Relaxed surfaces of NaGaZn4 (P-6m2)

Miller indices refer to the conventional cell with roughly a = 5.3 Å, c = 4.3 Å. A slab's termination, or an adsorbate's site, needn't be the most stable one. Unless it was free, the lattice is the bulk crystal's, which may come from another functional.

A (11-21) slab (10 Ga, 10 Na and 40 Zn atoms), relaxed in r2SCAN+rVV10 with the first 14 atoms held:
60
Lattice="6.7498 0 0 -0.9479 13.4664 0 0 0 26.0178" pbc="T T F"
Zn 4.883 1.717 11.889
Zn 4.41 8.45 11.889
Zn 2.814 0.534 12.997
Ga 0.474 1.655 13.009
Na 2.566 3.9 13.009
Zn 5.941 3.911 13.021
Zn 4.658 6.144 13.009
Zn 2.34 7.267 12.997
Ga 0 8.389 13.009
Na 2.092 10.633 13.009
Zn 5.467 10.644 13.021
Zn 4.184 12.877 13.009
Zn 0.226 6.058 14.129
Zn -0.248 12.792 14.129
Zn -0.828 13.39 7.872
Na 4.647 2.121 8.005
Na 4.197 8.647 8.085
Zn 1.081 2.1 8.448
Zn 3.883 12.173 8.421
Zn -0.092 4.483 8.495
Zn 4.368 5.468 8.452
Ga 1.981 6.543 8.5
Zn 0.693 8.717 8.466
Zn -0.583 10.925 8.502
Ga 1.617 13.34 8.562
Zn 2.226 4.17 9.53
Zn 1.81 10.919 9.536
Zn 2.638 1.835 10.58
Ga 4.175 10.731 10.642
Ga 4.613 4.014 10.683
Zn 2.159 8.585 10.651
Zn 0.256 2.976 10.775
Na -0.015 6.329 10.794
Zn 3.325 6.293 10.786
Zn -0.186 9.696 10.774
Zn 2.881 13.01 10.821
Na -0.41 12.968 10.879
Na 4.625 8.319 15.139
Na 5.156 1.482 15.228
Zn 4.922 4.849 15.236
Zn 1.31 8.304 15.213
Zn 4.396 11.556 15.191
Zn 1.804 1.535 15.266
Ga 2.065 12.7 15.343
Zn 0.528 3.809 15.352
Ga 2.535 5.985 15.37
Zn 0.037 10.602 15.462
Zn 2.892 3.635 16.488
Zn 2.397 10.33 16.483
Zn 2.634 7.929 17.433
Zn 3.216 1.32 17.54
Zn 0.82 2.383 17.538
Ga 5.261 3.422 17.497
Ga 4.822 10.415 17.498
Zn 4.056 5.753 17.585
Zn 0.366 9.066 17.57
Zn 3.499 12.618 17.595
Na 0.533 5.758 17.981
Na 0.083 12.685 17.975
Zn 5.04 7.929 18.15

A (20-21) slab (12 Ga, 12 Na and 48 Zn atoms), relaxed in r2SCAN+rVV10 with the first 26 atoms held:
72
Lattice="9.8752 0 0 -2.8598 10.2365 0 0 0 26.9027" pbc="T T F"
Na 7.015 1.96 11.438
Na 5.585 7.078 11.438
Zn 2.078 0.58 12.109
Zn 0.648 5.699 12.109
Zn 8.062 5.011 12.43
Zn 6.632 10.129 12.43
Zn 3.832 2.435 12.452
Zn 3.109 5.022 12.452
Zn 2.402 7.553 12.452
Zn 1.679 10.14 12.452
Ga 5.585 4.319 12.78
Ga 4.156 9.438 12.78
Na 0.648 2.94 13.451
Na -0.782 8.058 13.451
Zn 5.585 1.56 14.123
Zn 4.156 6.679 14.123
Zn 3.124 0.873 14.444
Zn 1.695 5.991 14.444
Zn 8.047 0.884 14.466
Zn 7.339 3.415 14.466
Zn 6.617 6.002 14.466
Zn 5.909 8.533 14.466
Ga 0.648 0.181 14.794
Ga -0.782 5.299 14.794
Na 4.156 3.92 15.465
Na 2.726 9.038 15.465
Na 0.022 0.001 7.323
Zn 3.358 3.676 8.144
Zn 1.952 8.839 8.07
Zn 0.981 2.98 8.305
Zn -0.45 8.189 8.3
Zn 6.54 0.474 8.429
Zn 4.404 8.096 8.429
Zn 5.772 2.868 8.477
Zn 4.979 5.653 8.471
Ga 8.362 2.404 8.666
Ga 6.973 7.39 8.662
Na 1.944 6.077 9.143
Na 3.455 0.946 9.27
Zn 7.084 4.743 9.745
Zn 5.549 9.831 10.025
Zn 0.279 1.446 10.42
Zn -0.433 4.016 10.441
Zn 4.571 4.042 10.441
Zn -1.149 6.578 10.442
Zn 3.094 9.127 10.43
Zn -1.872 9.153 10.401
Ga 2.068 3.355 10.734
Ga 0.637 8.438 10.744
Zn 9.115 2.559 16.169
Zn 7.682 7.644 16.18
Zn 6.68 1.869 16.438
Zn 5.212 6.975 16.425
Zn 1.731 1.862 16.535
Zn 1.015 4.399 16.493
Zn 0.288 6.994 16.492
Zn -0.408 9.53 16.525
Ga 4.211 1.179 16.841
Ga 2.699 6.267 17.055
Na 6.306 10.043 17.599
Na 7.827 4.928 17.722
Zn 2.814 3.617 18.239
Zn 1.424 8.581 18.245
Zn 4.758 5.351 18.443
Zn 3.979 8.115 18.446
Zn 6.076 0.258 18.471
Zn 0.358 2.795 18.547
Zn 5.344 2.924 18.474
Zn -1.079 8.012 18.545
Ga 6.395 7.304 18.741
Ga 7.798 2.16 18.772
Na 2.708 0.748 19.561

A (10-10) slab (3 Ga, 3 Na and 12 Zn atoms), relaxed in r2SCAN+rVV10 with the first 6 atoms held:
18
Lattice="4.1617 0 0 0 5.3142 0 0 0 27.0927" pbc="T T F"
Ga 0 0 12.012
Zn 2.081 1.343 12.788
Zn 2.081 3.971 12.788
Zn 0 2.657 13.546
Na 0 0 15.08
Zn 2.081 2.657 15.064
Ga 0 2.657 7.51
Zn 2.081 1.391 8.237
Zn 2.081 3.923 8.237
Zn 0 0 8.667
Zn 2.081 0 10.424
Na 0 2.657 10.51
Ga 0 2.657 16.608
Zn 2.081 1.324 17.407
Zn 2.081 3.99 17.407
Zn 0 0 18.215
Zn 2.081 0 19.647
Na 0 2.657 19.856

A (10-11) slab (10 Ga, 10 Na and 40 Zn atoms), relaxed in r2SCAN+rVV10 with the first 24 atoms held:
60
Lattice="6.7498 0 0 2.5659 9.7703 0 0 0 30.2539" pbc="T T F"
Zn 1.757 2.182 12.56
Na 5.132 2.198 12.555
Zn 7.449 4.651 12.56
Na 3.04 7.083 12.555
Zn 6.415 7.067 12.56
Zn 5.357 9.536 12.56
Ga 3.04 4.192 13.584
Ga 7.698 9.077 13.584
Zn 0.722 0.309 14.087
Zn 5.38 5.194 14.087
Zn 3.04 1.302 14.613
Zn 7.698 6.187 14.613
Zn 5.357 0.865 15.647
Na 0.948 3.296 15.641
Zn 4.323 3.281 15.647
Zn 3.265 5.75 15.647
Zn 2.231 8.166 15.647
Na 5.606 8.182 15.641
Ga 0.948 0.406 16.67
Ga 5.606 5.291 16.67
Zn 3.288 1.408 17.174
Zn 7.946 6.293 17.174
Zn 5.606 2.401 17.699
Zn 3.514 7.286 17.699
Ga 2.48 6.826 7.43
Zn 4.9 7.773 7.831
Zn 7.088 3.065 7.994
Zn 2.517 4.271 8.134
Zn 7.269 8.557 8.239
Na 2.65 1.142 8.944
Zn 5.834 1.071 9.145
Zn 4.799 3.473 9.238
Zn 2.78 8.459 9.426
Zn 3.864 5.95 9.517
Na 7.186 5.924 9.537
Ga 5.127 8.051 10.49
Ga 7.117 3.009 10.597
Zn 2.753 4.008 10.853
Zn 7.473 9.037 10.923
Zn 0.524 0.305 11.362
Zn 5.093 4.972 11.522
Na 3.528 4.438 18.639
Zn 5.913 6.887 18.732
Zn 1.167 1.951 18.764
Zn 6.882 4.387 18.763
Zn 4.904 9.277 18.806
Na 8.163 9.251 18.758
Ga 3.557 1.611 19.681
Ga 8.173 6.344 19.919
Zn 3.842 7.39 20.174
Zn 6.027 2.553 20.443
Zn 1.649 3.587 20.729
Zn 6.172 8.178 21.117
Zn 4.886 0.614 21.688
Zn 3.939 3.051 21.797
Zn 3.115 5.418 21.799
Zn 8.676 8.182 21.823
Na 1.442 0.741 22.019
Na 6.229 5.198 22.263
Ga 4.237 7.518 22.715

A (11-21) slab (5 Ga, 5 Na and 20 Zn atoms), relaxed in r2SCAN+rVV10 with the first 12 atoms held:
30
Lattice="6.7498 0 0 0.4739 6.7332 0 0 0 24.9102" pbc="T T F"
Na 0.474 0.442 10.769
Zn 3.849 0.453 10.757
Zn 5.132 2.686 10.769
Zn 0.7 3.809 10.781
Ga 3.04 4.931 10.769
Zn 5.38 4.992 11.889
Ga 5.132 0.589 13.009
Na 3.04 2.833 13.009
Zn 6.415 2.845 12.997
Zn 0.948 5.078 13.009
Zn 3.265 6.201 13.021
Zn 0.722 0.65 14.129
Zn 0.042 0.066 7.814
Na 5.038 4.729 8.144
Zn 1.659 4.741 8.446
Zn 2.458 0.274 8.527
Zn 4.809 1.305 8.48
Ga 0.432 2.493 8.531
Zn 2.844 2.627 9.511
Zn 2.262 5.265 15.237
Zn 2.997 0.804 15.336
Zn 5.384 1.881 15.274
Ga 0.995 2.963 15.315
Na 5.636 5.266 15.268
Zn 3.396 3.164 16.402
Zn 4.416 0.968 17.537
Zn 5.707 3.263 17.532
Ga 3.598 5.513 17.516
Zn 1.214 4.38 17.563
Na 0.902 0.907 17.874

A (20-21) slab (6 Ga, 6 Na and 24 Zn atoms), relaxed in r2SCAN+rVV10 with the first 12 atoms held:
36
Lattice="5.3142 0 0 2.6571 9.511 0 0 0 26.2314" pbc="T T F"
Na 5.314 7.284 11.438
Zn 5.314 2.157 12.109
Zn 2.657 9.113 12.43
Zn 1.314 4.345 12.452
Zn 4 4.345 12.452
Ga 2.657 6.542 12.78
Na 2.657 1.415 13.451
Zn 5.314 5.799 14.123
Zn 5.314 3.244 14.444
Zn 4 7.987 14.466
Zn 6.628 7.987 14.466
Ga 5.314 0.673 14.794
Na 5.316 0.162 7.36
Zn 2.663 4.253 8.062
Zn 2.663 1.782 8.327
Zn 4.046 6.393 8.427
Zn 6.587 6.39 8.427
Ga 5.315 8.69 8.691
Na 5.317 3.613 9.269
Zn 2.655 7.995 9.977
Zn 1.31 0.675 10.405
Zn 4.002 0.672 10.409
Zn 2.661 5.444 10.428
Ga 2.658 2.884 10.751
Na 2.658 5.023 15.465
Zn 5.319 9.459 16.162
Zn 5.314 6.904 16.423
Zn 1.347 2.164 16.507
Zn 3.977 2.162 16.51
Ga 5.314 4.302 16.998
Na 2.663 8.862 17.696
Zn 2.665 3.688 18.223
Zn 3.899 5.997 18.442
Zn 6.733 5.991 18.44
Zn 2.674 1.115 18.54
Ga 5.321 8.116 18.743

A (30-31) slab (8 Ga, 8 Na and 32 Zn atoms), relaxed in r2SCAN+rVV10 with the first 18 atoms held:
48
Lattice="5.3142 0 0 2.6571 13.3063 0 0 0 25.5999" pbc="T T F"
Zn 5.314 4.271 10.993
Ga 5.314 1.782 11.728
Na 2.657 6.218 11.728
Zn 5.314 10.653 11.728
Zn 4 12.868 11.736
Zn 6.628 12.868 11.736
Zn 5.314 8.176 12.432
Zn 2.657 1.252 13.168
Zn 1.343 3.467 13.175
Zn 3.971 3.467 13.175
Ga 5.314 5.687 13.168
Na 2.657 10.123 13.168
Zn 5.314 12.081 13.872
Na 5.314 0.721 14.607
Zn 2.657 5.157 14.607
Zn 3.971 7.372 14.615
Zn 6.657 7.372 14.615
Ga 5.314 9.592 14.607
Na 5.303 7.918 7.29
Zn 1.406 0.881 7.499
Zn 3.909 0.881 7.498
Ga 2.657 3.187 7.484
Zn 2.659 12.068 7.452
Zn 2.645 9.695 8.051
Zn 5.316 2.853 8.573
Na 5.312 11.575 8.688
Zn 1.363 5.008 8.808
Zn 3.948 5.006 8.808
Ga 2.644 7.238 8.801
Zn 5.315 0.388 9.594
Zn 5.315 6.727 10.175
Na 2.658 2.319 10.326
Zn 3.989 8.94 10.304
Zn 6.631 8.943 10.307
Ga 2.651 11.186 10.261
Zn 2.657 2.691 15.277
Zn 3.97 11.334 16.006
Zn 6.662 11.333 16.005
Ga 2.658 0.224 16.215
Na 5.314 4.759 16.178
Zn 2.66 9.051 16.191
Zn 2.66 6.608 16.78
Zn 1.241 2.135 17.42
Zn 4.073 2.135 17.42
Ga 2.655 4.238 17.428
Zn 2.658 13.182 17.475
Na 5.315 8.542 17.683
Zn 2.66 10.746 18.122

A (21-31) slab (7 Ga, 7 Na and 28 Zn atoms), relaxed in r2SCAN+rVV10 with the first 14 atoms held:
42
Lattice="6.7498 0 0 3.0399 9.3957 0 0 0 25.5224" pbc="T T F"
Zn 4.883 2.447 10.899
Zn 2.566 1.354 11.155
Zn 2.814 3.86 11.693
Zn 4.323 8.578 11.675
Na 7.698 8.57 11.69
Ga 3.04 6.39 12.225
Zn 7.449 5.304 12.504
Zn 5.132 4.21 12.76
Zn 3.849 2.039 13.28
Na 7.224 2.03 13.295
Zn 5.38 6.716 13.298
Ga 5.606 9.246 13.83
Zn 3.265 8.16 14.109
Zn 7.698 7.067 14.365
Ga 4.943 6.928 7.571
Zn 2.62 5.989 7.685
Zn 7.013 5.032 7.907
Na 2.527 2.843 8.134
Zn 5.815 2.919 8.393
Zn 7.26 7.533 8.514
Ga 4.689 0.683 8.907
Zn 5.346 8.984 9.25
Zn 2.956 8.033 9.284
Zn 6.989 1.017 10.106
Zn 8.471 5.773 10.073
Na 5.087 5.691 10.187
Ga 7.245 3.524 10.579
Na 2.981 4.832 14.789
Zn 6.435 4.906 14.849
Zn 4.916 0.19 14.97
Ga 5.129 2.761 15.473
Zn 2.767 1.671 15.646
Zn 0.432 0.626 16.121
Zn 7.5 3.17 16.531
Zn 9.011 7.862 16.553
Na 5.616 7.924 16.806
Ga 7.72 5.708 17.009
Zn 5.451 4.673 17.342
Zn 3.197 3.498 17.503
Zn 3.432 6 17.59
Zn 1.9 1.445 18.061
Na 5.174 1.246 18.314

A (10-11) slab (5 Ga, 5 Na and 20 Zn atoms), relaxed in r2SCAN+rVV10 with the first 11 atoms held:
30
Lattice="5.3142 0 0 2.6571 6.2049 0 0 0 29.2306" pbc="T T F"
Zn 1.314 2.474 12.56
Zn 4 2.474 12.56
Na 5.314 5.583 12.555
Ga 2.657 4.445 13.584
Zn 5.314 0.786 14.087
Zn 5.314 3.307 14.612
Na 2.657 2.169 15.641
Zn 4 5.265 15.647
Zn 6.628 5.265 15.647
Ga 5.314 1.031 16.67
Zn 5.314 3.577 17.174
Ga 5.314 4.996 7.294
Zn 2.657 1.4 7.851
Zn 2.657 3.948 8.048
Na 5.314 2.751 9.302
Zn 3.97 5.798 9.406
Zn 6.659 5.798 9.406
Ga 2.657 1.581 10.519
Zn 2.657 4.129 10.918
Zn 5.314 0.527 11.447
Zn 5.314 6.095 17.78
Na 2.657 4.99 18.665
Zn 1.337 1.871 18.771
Zn 3.977 1.871 18.771
Ga 5.314 3.882 19.745
Zn 2.657 0.365 20.464
Zn 2.657 2.898 20.765
Zn 3.922 4.898 21.713
Zn 6.706 4.898 21.713
Na 5.314 1.568 21.937

A (31-40) slab (9 Ga, 9 Na and 36 Zn atoms), relaxed in r2SCAN+rVV10 with the first 20 atoms held:
54
Lattice="4.1617 0 0 0 19.1607 0 0 0 27.5566" pbc="T T F"
Na 0 6.633 11.866
Zn 2.081 16.197 11.871
Zn 0 14.739 12.291
Zn 2.081 9.216 12.488
Zn 2.081 18.804 12.516
Ga 0 3.685 12.717
Zn 2.081 2.195 13.147
Na 0 11.791 13.142
Zn 0 0.737 13.568
Zn 2.081 4.802 13.792
Zn 2.081 14.375 13.764
Ga 0 8.843 13.993
Zn 2.081 7.353 14.423
Na 0 16.95 14.419
Zn 0 5.896 14.844
Zn 2.081 0.372 15.041
Zn 2.081 9.961 15.069
Ga 0 14.002 15.27
Na 0 2.948 15.695
Zn 2.081 12.512 15.7
Zn 2.081 17.482 7.481
Ga 0 2.316 7.755
Zn 2.081 0.938 8.229
Zn 0 18.583 8.339
Zn 2.081 3.397 8.683
Ga 0 7.431 8.987
Na 0 15.459 9.041
Zn 2.081 6.005 9.374
Zn 0 4.593 9.459
Zn 2.081 8.472 9.984
Zn 2.081 18.141 9.953
Ga 0 12.51 10.182
Na 0 1.522 10.653
Zn 0 9.684 10.741
Zn 2.081 11.126 10.715
Zn 2.081 4.083 11.167
Zn 2.081 13.607 11.219
Ga 0 17.683 11.387
Zn 0 11.062 16.17
Zn 2.081 5.622 16.367
Ga 0 0.007 16.533
Zn 2.081 15.055 16.468
Zn 2.081 17.703 17.05
Na 0 8.194 17.258
Zn 2.081 1.178 17.538
Zn 0 16.221 17.504
Zn 2.081 10.736 17.581
Ga 0 5.151 17.761
Zn 2.081 3.722 18.008
Na 0 13.244 18.425
Zn 0 2.416 18.723
Zn 2.081 15.912 18.895
Na 0 18.493 19.672
Zn 2.081 1.843 20.008

A (21-31) slab (7 Ga, 7 Na and 28 Zn atoms), relaxed in r2SCAN+rVV10 with the first 16 atoms held:
42
Lattice="6.7498 0 0 3.0399 9.3957 0 0 0 25.7754" pbc="T T F"
Zn 5.132 4.21 10.876
Zn 3.849 2.039 11.396
Na 7.224 2.03 11.411
Zn 5.38 6.716 11.414
Ga 5.606 9.246 11.946
Zn 3.265 8.16 12.225
Zn 7.698 7.067 12.481
Zn 4.906 0.177 13.019
Na 3.04 4.887 13.016
Zn 6.415 4.895 13.001
Ga 5.132 2.707 13.551
Zn 2.792 1.621 13.83
Zn 0.474 0.528 14.086
Zn 7.472 3.034 14.623
Na 5.606 7.744 14.621
Zn 8.981 7.752 14.606
Zn 5.027 8.943 7.424
Zn 2.882 7.746 7.758
Na 5.144 5.68 7.869
Zn 8.346 5.692 8.136
Zn 6.723 0.919 8.287
Ga 7.204 3.467 8.675
Zn 2.456 1.514 8.97
Zn 4.839 2.411 8.982
Na 7.514 8.611 9.611
Zn 2.807 3.856 9.824
Zn 4.309 8.613 9.832
Ga 3.049 6.385 10.283
Zn 7.457 5.255 10.646
Ga 7.687 5.597 15.207
Zn 5.364 4.525 15.431
Zn 3 3.411 15.756
Zn 3.308 5.934 16.176
Zn 1.662 1.268 16.277
Na 5.293 1.237 16.357
Ga 3.59 8.387 16.827
Zn 7.941 7.483 17.069
Zn 5.567 6.438 17.368
Zn 6.03 8.992 17.643
Zn 4.442 4.173 17.819
Na 7.6 4.159 18.086
Ga 3.144 2.088 18.176

A (11-22) slab (7 Ga, 7 Na and 28 Zn atoms), relaxed in r2SCAN+rVV10:
42
Lattice="6.7498 0 0 0 9.2045 0 0 0 26.3056" pbc="T T F"
Zn 2.332 6.95 7.617
Na 4.694 4.716 7.934
Zn 4.501 8.054 8.038
Ga 4.47 1.538 8.243
Zn 1.059 4.692 8.396
Zn 0.047 6.946 8.799
Zn 0.053 2.468 8.949
Zn 2.557 2.998 9.613
Zn 5.973 9.197 9.773
Na 2.491 9.18 9.893
Ga 2.486 6.055 10.047
Zn 4.855 6.865 10.541
Zn 4.768 2.174 10.746
Zn 0.444 7.569 11.41
Ga 0.416 1.501 11.485
Na 0.445 4.515 11.552
Zn 3.795 4.495 11.554
Zn 2.746 2.259 12.295
Zn 2.821 6.919 12.4
Zn 5.132 2.958 13.153
Ga 5.132 6.095 13.153
Zn 1.757 9.147 13.153
Na 5.132 9.117 13.153
Zn 0.693 6.919 13.905
Zn 0.768 2.259 14.011
Ga 3.098 1.501 14.821
Na 3.069 4.515 14.754
Zn 6.469 4.495 14.751
Zn 3.07 7.569 14.896
Zn 5.496 2.174 15.56
Zn 5.409 6.865 15.764
Ga 1.028 6.055 16.259
Na 1.023 9.18 16.413
Zn 4.291 9.197 16.533
Zn 0.957 2.998 16.693
Zn 3.461 2.468 17.357
Zn 3.467 6.946 17.506
Zn 2.454 4.692 17.91
Ga 5.793 1.538 18.063
Zn 5.763 8.054 18.268
Na 5.569 4.716 18.372
Zn 1.182 6.95 18.688
